Relaxed structures: Ba3Ir4Ge4

In Ba3Ir4Ge4, one Ir atom in 12 was replaced by Co or Ru. All runs used one cell of 33 atoms, in which the atoms and the lattice relaxed.

Ba3Ir4Ge4 (I-42m), relaxed in r2SCAN:
{"group": "I-42m", "cell": {"a": 7.865, "c": 7.865}, "sites": [["Ba", "2b", 0, 0, 0.5], ["Ba", "4c", 0, 0.5, 0], ["Ge", "8i", 0.1879, 0.1879, 0.8122], ["Ir", "8i", 0.1293, 0.1293, 0.1294]]}

Ba3Ir4Ge4 (I-42m), relaxed in PBEsol:
{"group": "I-42m", "cell": {"a": 7.803, "c": 7.802}, "sites": [["Ba", "2b", 0, 0, 0.5], ["Ba", "4c", 0, 0.5, 0], ["Ge", "8i", 0.1891, 0.1891, 0.811], ["Ir", "8i", 0.1288, 0.1288, 0.1289]]}

Ba3Ir4Ge4 (I-42m), relaxed in HSE06:
{"group": "I-42m", "cell": {"a": 7.837, "c": 7.836}, "sites": [["Ba", "2b", 0, 0, 0.5], ["Ba", "4c", 0, 0.5, 0], ["Ge", "8i", 0.1882, 0.1882, 0.1881], ["Ir", "8i", 0.1286, 0.1286, 0.8714]]}

Co substituting for Ir in Ba3Ir4Ge4 (I-42m), 1 in 12, relaxed in r2SCAN:
33
Lattice="-0.0017 0.001 -7.8501 0.0017 7.8501 -0.001 11.777 3.9271 3.9271" pbc="T T T"
Ir 1.005 6.843 -6.834
Ge 1.446 1.471 -6.38
Ge 5.422 2.455 -5.396
Ge 2.449 5.397 -5.409
Ir 2.902 2.907 -4.944
Ir 4.944 4.937 -4.944
Ba 3.918 7.85 -3.951
Ba 0.002 3.956 -3.895
Ba 7.873 3.975 -3.877
Ba 11.733 7.837 -3.864
Ba 7.841 7.878 -3.922
Co 10.842 4.862 -2.989
Ir 4.944 2.907 -2.915
Ir 2.915 4.941 -2.91
Ge 2.449 2.443 -2.454
Ge 5.392 5.405 -2.446
Ge 10.301 10.348 -2.447
Ge 1.45 6.366 -1.485
Ge 9.358 6.356 -1.495
Ge 6.38 9.328 -1.468
Ir 1.005 1.017 -1.008
Ir 6.859 6.826 -1.026
Ir 8.882 8.858 -1.025
Ba 3.918 3.9 -0.001
Ba 7.841 3.929 0.027
Ba 11.733 3.987 -0.014
Ba 3.918 7.834 -0.017
Ir 8.882 6.827 1.007
Ir 6.844 8.854 1.003
Ge 6.38 6.383 1.477
Ge 9.319 9.329 1.478
Ge 10.301 5.404 2.497
Ir 10.759 10.77 2.919

Co substituting for Ir in Ba3Ir4Ge4 (I-42m), 1 in 12, relaxed in PBEsol:
33
Lattice="-0.0073 0.0069 -7.7824 0.0073 7.7824 -0.0069 11.6807 3.8988 3.8988" pbc="T T T"
Ir 0.988 6.801 -6.78
Ge 1.424 1.48 -6.309
Ge 5.375 2.427 -5.362
Ge 2.413 5.37 -5.371
Ir 2.877 2.891 -4.898
Ir 4.896 4.897 -4.9
Ba 0 3.921 -3.868
Ba 7.798 3.934 -3.856
Ba 3.887 7.788 -3.914
Ba 7.783 7.804 -3.893
Ba 11.64 7.792 -3.832
Ir 4.896 2.889 -2.892
Ir 2.895 4.9 -2.889
Co 10.729 4.851 -2.938
Ge 2.413 2.418 -2.419
Ge 5.361 5.372 -2.417
Ge 10.205 10.271 -2.41
Ge 1.456 6.308 -1.481
Ge 9.312 6.277 -1.512
Ge 6.323 9.257 -1.472
Ir 0.988 1.009 -0.988
Ir 6.817 6.772 -1.017
Ir 8.813 8.777 -1.017
Ba 3.887 3.875 -0.002
Ba 7.783 3.897 0.015
Ba 11.64 3.958 0.002
Ba 3.891 7.776 -0.013
Ir 8.813 6.773 0.988
Ir 6.797 8.776 0.987
Ge 6.323 6.317 1.467
Ge 9.256 9.265 1.476
Ge 10.205 5.38 2.482
Ir 10.678 10.691 2.901

Co substituting for Ir in Ba3Ir4Ge4 (I-42m), 1 in 12, relaxed in HSE06:
33
Lattice="0.0004 -0.0008 -7.8235 -0.0004 7.8235 0.0008 11.736 3.9116 3.9116" pbc="T T T"
Ir 0.996 6.821 -6.812
Ge 1.459 1.462 -6.36
Ge 5.415 2.442 -5.38
Ge 2.44 5.377 -5.394
Ir 2.904 2.902 -4.921
Ir 4.923 4.91 -4.92
Ba 0.002 3.94 -3.882
Ba 7.856 3.971 -3.852
Ba 3.904 7.822 -3.943
Ba 7.813 7.86 -3.903
Ba 11.688 7.793 -3.85
Co 10.826 4.822 -3
Ir 4.923 2.903 -2.913
Ir 2.91 4.919 -2.904
Ge 2.44 2.428 -2.446
Ge 5.374 5.388 -2.435
Ge 10.263 10.293 -2.443
Ge 1.436 6.339 -1.484
Ge 9.317 6.34 -1.482
Ge 6.354 9.303 -1.458
Ir 0.996 1.011 -1.002
Ir 6.836 6.807 -1.015
Ir 8.84 8.822 -1.011
Ba 3.904 3.879 -0.001
Ba 7.813 3.92 0.037
Ba 11.688 3.973 -0.03
Ba 3.901 7.8 -0.023
Ir 8.84 6.811 0.999
Ir 6.825 8.817 0.995
Ge 6.354 6.365 1.481
Ge 9.287 9.3 1.477
Ge 10.263 5.38 2.471
Ir 10.721 10.738 2.916

Ru substituting for Ir in Ba3Ir4Ge4 (I-42m), 1 in 12, relaxed in r2SCAN:
33
Lattice="0.005 -0.0052 -7.865 -0.005 7.865 0.0052 11.7936 3.9276 3.9276" pbc="T T T"
Ir 1.019 6.839 -6.856
Ge 1.464 1.469 -6.391
Ge 5.423 2.451 -5.409
Ge 2.458 5.401 -5.411
Ir 2.922 2.907 -4.953
Ir 4.953 4.942 -4.95
Ba 7.875 3.942 -3.918
Ba 11.786 7.85 -3.923
Ba 3.929 7.86 -3.933
Ba 7.857 7.868 -3.931
Ir 4.953 2.91 -2.918
Ir 2.917 4.941 -2.919
Ru 10.792 4.93 -2.93
Ge 2.458 2.449 -2.458
Ge 5.406 5.407 -2.452
Ge 10.319 10.332 -2.457
Ge 1.474 6.377 -1.482
Ge 9.335 6.378 -1.481
Ge 6.381 9.34 -1.482
Ir 1.019 1.004 -1.021
Ir 6.838 6.849 -1.011
Ir 8.875 8.882 -1.015
Ba 3.929 3.927 0
Ba 7.857 3.928 0.008
Ba 11.786 3.936 -0.01
Ba 3.924 7.869 0.009
Ba 11.792 7.854 -0.006
Ir 8.875 6.844 1.022
Ir 6.848 8.875 1.015
Ge 6.381 6.378 1.48
Ge 9.344 9.335 1.475
Ge 10.319 5.403 2.472
Ir 10.779 10.771 2.911

Ru substituting for Ir in Ba3Ir4Ge4 (I-42m), 1 in 12, relaxed in PBEsol:
33
Lattice="0.0043 -0.0046 -7.8009 -0.0043 7.8009 0.0046 11.6956 3.8962 3.8962" pbc="T T T"
Ir 1.007 6.788 -6.804
Ge 1.458 1.469 -6.327
Ge 5.388 2.422 -5.374
Ge 2.427 5.368 -5.377
Ir 2.9 2.887 -4.909
Ir 4.907 4.898 -4.905
Ba 7.81 3.909 -3.887
Ba 3.897 7.797 -3.901
Ba 7.796 7.8 -3.899
Ba 11.685 7.788 -3.888
Ir 4.907 2.892 -2.898
Ir 2.896 4.897 -2.899
Ru 10.704 4.888 -2.908
Ge 2.427 2.419 -2.428
Ge 5.372 5.373 -2.423
Ge 10.222 10.242 -2.424
Ge 1.471 6.316 -1.481
Ge 9.272 6.314 -1.482
Ge 6.32 9.273 -1.479
Ir 1.007 0.993 -1.008
Ir 6.788 6.797 -0.999
Ir 8.799 8.803 -1.004
Ba 3.897 3.895 0
Ba 7.796 3.897 0.004
Ba 11.685 3.908 -0.008
Ba 3.89 7.805 0.009
Ba 11.694 7.79 -0.006
Ir 8.799 6.792 1.007
Ir 6.795 8.8 1.004
Ge 6.32 6.317 1.477
Ge 9.276 9.269 1.473
Ge 10.222 5.372 2.445
Ir 10.694 10.689 2.893

Ru substituting for Ir in Ba3Ir4Ge4 (I-42m), 1 in 12, relaxed in HSE06:
33
Lattice="0.0041 -0.0044 -7.8371 -0.0041 7.8371 0.0044 11.7524 3.9147 3.9147" pbc="T T T"
Ir 1.01 6.823 -6.839
Ge 1.455 1.468 -6.365
Ge 5.406 2.44 -5.393
Ge 2.447 5.386 -5.393
Ir 2.916 2.903 -4.93
Ir 4.929 4.919 -4.927
Ba 0 3.912 -3.92
Ba 7.845 3.928 -3.905
Ba 3.915 7.834 -3.918
Ba 7.827 7.842 -3.919
Ba 11.747 7.825 -3.911
Ir 4.929 2.906 -2.914
Ir 2.914 4.917 -2.916
Ru 10.758 4.91 -2.922
Ge 2.447 2.439 -2.446
Ge 5.39 5.392 -2.441
Ge 10.283 10.3 -2.447
Ge 1.475 6.353 -1.48
Ge 9.303 6.354 -1.479
Ge 6.356 9.31 -1.483
Ir 1.01 0.994 -1.01
Ir 6.821 6.832 -1.001
Ir 8.839 8.847 -1.007
Ba 3.915 3.915 0.001
Ba 7.827 3.913 0.009
Ba 11.747 3.922 -0.008
Ba 3.911 7.844 0.011
Ir 8.839 6.826 1.014
Ir 6.833 8.836 1.003
Ge 6.356 6.35 1.477
Ge 9.316 9.304 1.471
Ge 10.283 5.386 2.467
Ir 10.749 10.74 2.907
